Relaxed structures: P-4m2 HgCdTe2(100) [zincblende (110)] on F-43m GaN(110)

1 cell of HgCdTe2(100) on 2 of GaN(110), with [010] along [001]; the film is strained by −2.4% and −3.0% in the plane and +2.9% along its normal. The learned potential PET-MAD placed the film on the substrate, for up to three pairs of terminations. DFT then relaxed up to 6 Å on each side of the interface, with the rest of the substrate held and the rest of the film rigid, and the same atoms of each slab alone.

The interface (5 Cd, 24 Ga, 5 Hg, 24 N and 10 Te atoms), relaxed in r2SCAN+rVV10:
68
Lattice="0 4.4965 0 -6.359 0 0 0 0 56" pbc="T T F"
N -6.356 3.362 7.321
N -3.177 3.362 7.321
Ga -4.767 2.466 7.549
Ga -1.588 2.466 7.549
Ga -6.357 0.015 8.879
Ga -3.178 0.015 8.879
N -4.768 1.116 8.919
N -1.588 1.116 8.919
Ga -4.768 2.258 10.531
Ga -1.589 2.258 10.531
N -6.358 3.382 10.503
N -3.179 3.382 10.503
Ga -3.179 0 12.096
Ga 0 0 12.096
N -4.769 1.124 12.096
N -1.59 1.124 12.096
Ga -4.769 2.248 13.686
Ga -1.59 2.248 13.686
N -3.179 3.372 13.686
N 0 3.372 13.686
Ga -3.179 0 15.276
Ga 0 0 15.276
N -4.769 1.124 15.276
N -1.59 1.124 15.276
Ga -4.769 2.248 16.866
Ga -1.59 2.248 16.866
N -3.179 3.372 16.866
N 0 3.372 16.866
Ga -3.179 0 18.456
Ga 0 0 18.456
N -4.769 1.124 18.456
N -1.59 1.124 18.456
Ga -4.775 2.245 20.049
Ga -1.585 2.249 20.04
N -6.358 3.374 20.047
N -3.182 3.365 20.032
Ga -3.18 0.008 21.591
Ga -0.002 0.002 21.638
N -4.773 1.127 21.643
N -1.589 1.125 21.616
Ga -1.575 2.252 23.237
N -3.184 3.344 23.184
N -6.358 3.372 23.242
Ga -4.786 2.261 23.256
Ga -3.14 0.186 24.523
Ga -0.058 0.084 24.784
N -4.752 1.076 24.81
N -1.604 1.141 24.781
Cd -4.676 1.515 27.03
Te -6.303 3.697 27.291
Te -3.16 1.496 29.415
Hg -1.567 3.749 29.627
Cd -4.594 1.492 31.844
Te -6.245 3.74 31.846
Te -3.088 1.455 34.213
Hg -1.408 3.701 34.218
Cd -4.594 1.492 36.585
Te -6.245 3.74 36.587
Te -3.088 1.455 38.954
Hg -1.408 3.701 38.959
Cd -4.594 1.492 41.326
Te -6.245 3.74 41.328
Te -3.088 1.455 43.695
Hg -1.408 3.701 43.7
Te -6.174 3.699 46.016
Cd -4.487 1.451 46.157
Hg -1.884 3.689 47.829
Te -3.249 1.445 48.685

The strained slab of P-4m2 HgCdTe2(100) [zincblende (110)] alone (5 Cd, 5 Hg and 10 Te atoms), relaxed in r2SCAN+rVV10:
20
Lattice="0 4.4965 0 -6.359 0 0 0 0 35.84" pbc="T T F"
Te -0.028 3.75 7.008
Cd -5.046 1.502 7.875
Hg -1.265 3.738 9.505
Te -2.997 1.491 9.708
Cd -4.597 1.49 12
Te -6.248 3.738 12.002
Te -3.092 1.453 14.369
Hg -1.411 3.7 14.374
Cd -4.597 1.49 16.741
Te -6.248 3.738 16.743
Te -3.092 1.453 19.11
Hg -1.411 3.7 19.115
Cd -4.597 1.49 21.482
Te -6.248 3.738 21.484
Te -3.092 1.453 23.851
Hg -1.411 3.7 23.856
Te -6.177 3.698 26.172
Cd -4.49 1.449 26.313
Hg -1.887 3.687 27.985
Te -3.252 1.443 28.841

The interface (5 Cd, 24 Ga, 5 Hg, 24 N and 10 Te atoms), relaxed in r2SCAN+rVV10:
68
Lattice="0 4.4965 0 -6.359 0 0 0 0 56" pbc="T T F"
N -6.356 3.362 7.318
N -3.177 3.362 7.318
Ga -4.767 2.466 7.546
Ga -1.588 2.466 7.546
Ga -6.357 0.015 8.876
Ga -3.178 0.015 8.876
N -4.768 1.116 8.915
N -1.588 1.116 8.915
Ga -4.768 2.258 10.527
Ga -1.589 2.258 10.527
N -6.358 3.382 10.5
N -3.179 3.382 10.5
Ga -3.179 0 12.093
Ga 0 0 12.093
N -4.769 1.124 12.093
N -1.59 1.124 12.093
Ga -4.769 2.248 13.683
Ga -1.59 2.248 13.683
N -3.179 3.372 13.683
N 0 3.372 13.683
Ga -3.179 0 15.273
Ga 0 0 15.273
N -4.769 1.124 15.273
N -1.59 1.124 15.273
Ga -4.769 2.248 16.863
Ga -1.59 2.248 16.863
N -3.179 3.372 16.863
N 0 3.372 16.863
Ga -3.179 0 18.452
Ga 0 0 18.452
N -4.769 1.124 18.452
N -1.59 1.124 18.452
Ga -4.765 2.248 20.036
Ga -1.595 2.245 20.046
N -3.178 3.373 20.041
N -0.002 3.365 20.029
Ga -3.181 0.002 21.63
Ga 0 0.007 21.591
N -4.768 1.124 21.61
N -1.592 1.127 21.641
Ga -4.756 2.251 23.23
N -0.004 3.345 23.186
N -3.178 3.368 23.229
Ga -1.603 2.262 23.255
Ga -6.317 0.184 24.535
Ga -3.24 0.083 24.761
N -4.781 1.141 24.772
N -1.578 1.062 24.8
Hg -1.491 1.469 27.109
Te -3.182 3.633 27.234
Te -6.348 1.443 29.445
Cd -4.74 3.699 29.534
Hg -1.489 1.407 31.841
Te -3.169 3.658 31.836
Te -6.325 1.446 34.21
Cd -4.674 3.694 34.208
Hg -1.489 1.407 36.582
Te -3.169 3.658 36.577
Cd -4.674 3.694 38.948
Te -6.325 1.446 38.951
Hg -1.489 1.407 41.323
Te -3.169 3.658 41.318
Te -6.325 1.446 43.692
Cd -4.674 3.694 43.69
Te -3.083 3.678 45.988
Hg -1.34 1.428 46.183
Cd -5.125 3.666 47.833
Te -0.135 1.419 48.696

The strained slab of P-4m2 HgCdTe2(100) [zincblende (110)] alone (5 Cd, 5 Hg and 10 Te atoms), relaxed in r2SCAN+rVV10:
20
Lattice="0 4.4965 0 -6.359 0 0 0 0 35.84" pbc="T T F"
Te -3.309 3.674 7.013
Hg -1.982 1.426 7.882
Cd -4.585 3.673 9.506
Te -6.267 1.424 9.688
Hg -1.507 1.403 11.989
Te -3.187 3.653 11.984
Te -6.344 1.441 14.358
Cd -4.692 3.689 14.355
Hg -1.507 1.403 16.73
Te -3.187 3.653 16.725
Te -6.344 1.441 19.099
Cd -4.692 3.689 19.096
Hg -1.507 1.403 21.471
Te -3.187 3.653 21.466
Te -6.344 1.441 23.84
Cd -4.692 3.689 23.837
Te -3.101 3.674 26.135
Hg -1.358 1.424 26.331
Cd -5.144 3.661 27.981
Te -0.153 1.414 28.843
